Relaxed structures: Fm-3m AgBr(100) on Fm-3m BaO(100)

5 cells of AgBr(100) on 5 of BaO(100), with [03-1] along [01-3]; the film is strained by −3.9% and −3.9% in the plane and +4.2% along its normal. The learned potential PET-MAD placed the film on the substrate, for up to three pairs of terminations. DFT then relaxed up to 6 Å on each side of the interface, with the rest of the substrate held and the rest of the film rigid, and the same atoms of each slab alone.

The interface (40 Ag, 35 Ba, 40 Br and 35 O atoms), relaxed in r2SCAN+rVV10:
150
Lattice="3.9007 7.8013 0 -7.8013 3.9007 0 0 0 56" pbc="T T F"
Ba -3.901 3.9 7.247
Ba 0 3.9 7.247
Ba -3.901 7.8 7.247
Ba -0.001 7.8 7.247
Ba 3.9 7.8 7.247
O -1.955 1.942 7.385
O -5.856 5.843 7.385
O -1.955 5.843 7.385
O 1.946 5.843 7.385
O -1.955 9.743 7.385
O -0.007 0.004 9.918
O -3.908 3.905 9.918
O -0.007 3.905 9.918
O -3.908 7.806 9.918
O -0.007 7.806 9.918
Ba -1.947 1.954 9.977
Ba -5.848 5.855 9.977
Ba -1.947 5.855 9.977
Ba 1.953 5.855 9.977
Ba -1.947 9.755 9.977
Ba 0 0 12.757
O -1.95 1.95 12.757
Ba -3.901 3.901 12.757
Ba 0 3.901 12.757
O -5.851 5.851 12.757
O -1.95 5.851 12.757
O 1.95 5.851 12.757
Ba -3.901 7.801 12.757
Ba 0 7.801 12.757
O -1.95 9.752 12.757
O 0 0 15.515
Ba -1.95 1.95 15.515
O -3.901 3.901 15.515
O 0 3.901 15.515
Ba -5.851 5.851 15.515
Ba -1.95 5.851 15.515
Ba 1.95 5.851 15.515
O -3.901 7.801 15.515
O 0 7.801 15.515
Ba -1.95 9.752 15.515
Ba 0 0 18.273
O -1.95 1.95 18.273
Ba -3.901 3.901 18.273
Ba 0 3.901 18.273
O -5.851 5.851 18.273
O -1.95 5.851 18.273
O 1.95 5.851 18.273
Ba -3.901 7.801 18.273
Ba 0 7.801 18.273
O -1.95 9.752 18.273
Ba -1.949 1.94 21.001
Ba 1.934 5.835 21.02
Ba -1.949 5.87 21.019
O -7.77 3.898 21.14
O -3.934 3.891 21.143
O 0.032 3.884 21.071
Ba -5.856 5.856 21.093
O -0.033 7.823 21.128
Ba -1.95 9.754 21.101
O -3.901 7.813 21.172
O -1.878 2.001 23.52
O -1.95 5.84 23.544
O 1.922 5.872 23.558
Ba -3.712 3.851 23.789
Ba -0.029 3.972 23.837
O -5.854 5.918 23.768
Ba 3.701 7.809 23.81
O -1.92 9.748 23.813
Ba -0.009 7.71 23.876
Ba -3.889 7.84 23.883
Ag -5.831 5.577 25.816
Ag -1.853 10.001 25.965
Br -2.841 1.503 26.855
Br -2.054 6.928 26.875
Br -4.529 10.085 26.98
Br 0.404 3.732 27.259
Ag -2.284 4.269 27.649
Ag -0.219 1.074 27.688
Br -5.093 4.157 27.755
Ag 0.549 6.832 27.887
Ag -4.244 9.44 29.632
Ag -1.925 6.478 29.677
Ag 1.09 8.803 30.279
Br -0.117 0.497 30.382
Ag 0.49 3.216 30.381
Br -2.248 3.744 30.384
Br 0.801 6 30.429
Br -4.603 6.846 30.389
Br -1.575 9.156 30.369
Ag -5.077 4.101 30.626
Ag 0.005 0.608 33.368
Br 0.396 3.338 33.368
Ag -2.335 3.728 33.368
Br -5.066 4.118 33.368
Ag 0.786 6.069 33.368
Br -1.945 6.459 33.368
Ag -4.675 6.849 33.368
Br 1.176 8.799 33.368
Ag -1.555 9.189 33.368
Br -4.285 9.579 33.368
Br 0.005 0.608 36.357
Ag 0.396 3.338 36.357
Br -2.335 3.728 36.357
Ag -5.066 4.118 36.357
Br 0.786 6.069 36.357
Ag -1.945 6.459 36.357
Br -4.675 6.849 36.357
Ag 1.176 8.799 36.357
Br -1.555 9.189 36.357
Ag -4.285 9.579 36.357
Ag 0.005 0.608 39.346
Br 0.396 3.338 39.346
Ag -2.335 3.728 39.346
Br -5.066 4.118 39.346
Ag 0.786 6.069 39.346
Br -1.945 6.459 39.346
Ag -4.675 6.849 39.346
Br 1.176 8.799 39.346
Ag -1.555 9.189 39.346
Br -4.285 9.579 39.346
Br 0.005 0.608 42.336
Ag 0.396 3.338 42.336
Br -2.335 3.728 42.336
Ag -5.066 4.118 42.336
Br 0.786 6.069 42.336
Ag -1.945 6.459 42.336
Br -4.675 6.849 42.336
Ag 1.176 8.799 42.336
Br -1.555 9.189 42.336
Ag -4.285 9.579 42.336
Br 0.401 3.326 45.258
Br -5.06 4.106 45.258
Br -1.939 6.447 45.258
Br 1.181 8.787 45.258
Br -4.28 9.567 45.258
Ag 0.008 0.593 45.885
Ag -2.332 3.714 45.885
Ag 0.788 6.054 45.885
Ag -4.673 6.834 45.885
Ag -1.552 9.175 45.885
Ag 0.368 3.365 48.048
Ag -5.093 4.146 48.048
Ag -1.972 6.486 48.048
Ag 1.148 8.827 48.048
Ag -4.313 9.607 48.048
Br -0.018 0.633 48.714
Br -2.358 3.754 48.714
Br 0.762 6.094 48.714
Br -4.699 6.874 48.714
Br -1.578 9.214 48.714

The strained slab of Fm-3m AgBr(100) alone (40 Ag and 40 Br atoms), relaxed in r2SCAN+rVV10:
80
Lattice="3.9007 7.8013 0 -7.8013 3.9007 0 0 0 35.84" pbc="T T F"
Br -3.214 1.628 7.124
Br -0.091 3.967 7.125
Br -5.554 4.749 7.125
Br 3.028 6.308 7.135
Br -2.432 7.087 7.121
Ag -0.517 1.286 7.82
Ag -2.858 4.403 7.816
Ag 0.261 6.743 7.818
Ag -5.196 7.529 7.826
Ag -2.082 9.865 7.824
Ag 0.424 3.285 9.88
Ag -5.036 4.06 9.874
Ag -1.918 6.403 9.872
Ag 1.207 8.744 9.87
Ag -4.258 9.525 9.905
Br 0.023 0.571 10.486
Br -2.319 3.69 10.484
Br 0.799 6.032 10.485
Br -4.66 6.807 10.485
Br -1.536 9.148 10.484
Ag -0.014 0.619 13.411
Br 0.376 3.349 13.411
Ag -2.355 3.739 13.411
Br -5.085 4.13 13.411
Ag 0.766 6.08 13.411
Br -1.965 6.47 13.411
Ag -4.695 6.86 13.411
Br 1.156 8.81 13.411
Ag -1.575 9.2 13.411
Br -4.305 9.59 13.411
Br -0.014 0.619 16.4
Ag 0.376 3.349 16.4
Br -2.355 3.739 16.4
Ag -5.085 4.13 16.4
Br 0.766 6.08 16.4
Ag -1.965 6.47 16.4
Br -4.695 6.86 16.4
Ag 1.156 8.81 16.4
Br -1.575 9.2 16.4
Ag -4.305 9.59 16.4
Ag -0.014 0.619 19.389
Br 0.376 3.349 19.389
Ag -2.355 3.739 19.389
Br -5.085 4.13 19.389
Ag 0.766 6.08 19.389
Br -1.965 6.47 19.389
Ag -4.695 6.86 19.389
Br 1.156 8.81 19.389
Ag -1.575 9.2 19.389
Br -4.305 9.59 19.389
Br -0.014 0.619 22.378
Ag 0.376 3.349 22.378
Br -2.355 3.739 22.378
Ag -5.085 4.13 22.378
Br 0.766 6.08 22.378
Ag -1.965 6.47 22.378
Br -4.695 6.86 22.378
Ag 1.156 8.81 22.378
Br -1.575 9.2 22.378
Ag -4.305 9.59 22.378
Br 0.381 3.337 25.3
Br -5.08 4.117 25.3
Br -1.959 6.458 25.3
Br 1.161 8.798 25.3
Br -4.3 9.578 25.3
Ag -0.012 0.604 25.928
Ag -2.352 3.725 25.928
Ag 0.769 6.065 25.928
Ag -4.692 6.845 25.928
Ag -1.572 9.186 25.928
Ag 0.348 3.377 28.091
Ag -5.113 4.157 28.091
Ag -1.992 6.497 28.091
Ag 1.128 8.838 28.091
Ag -4.333 9.618 28.091
Br -0.038 0.644 28.757
Br -2.378 3.765 28.757
Br 0.742 6.105 28.757
Br -4.718 6.885 28.757
Br -1.598 9.226 28.757
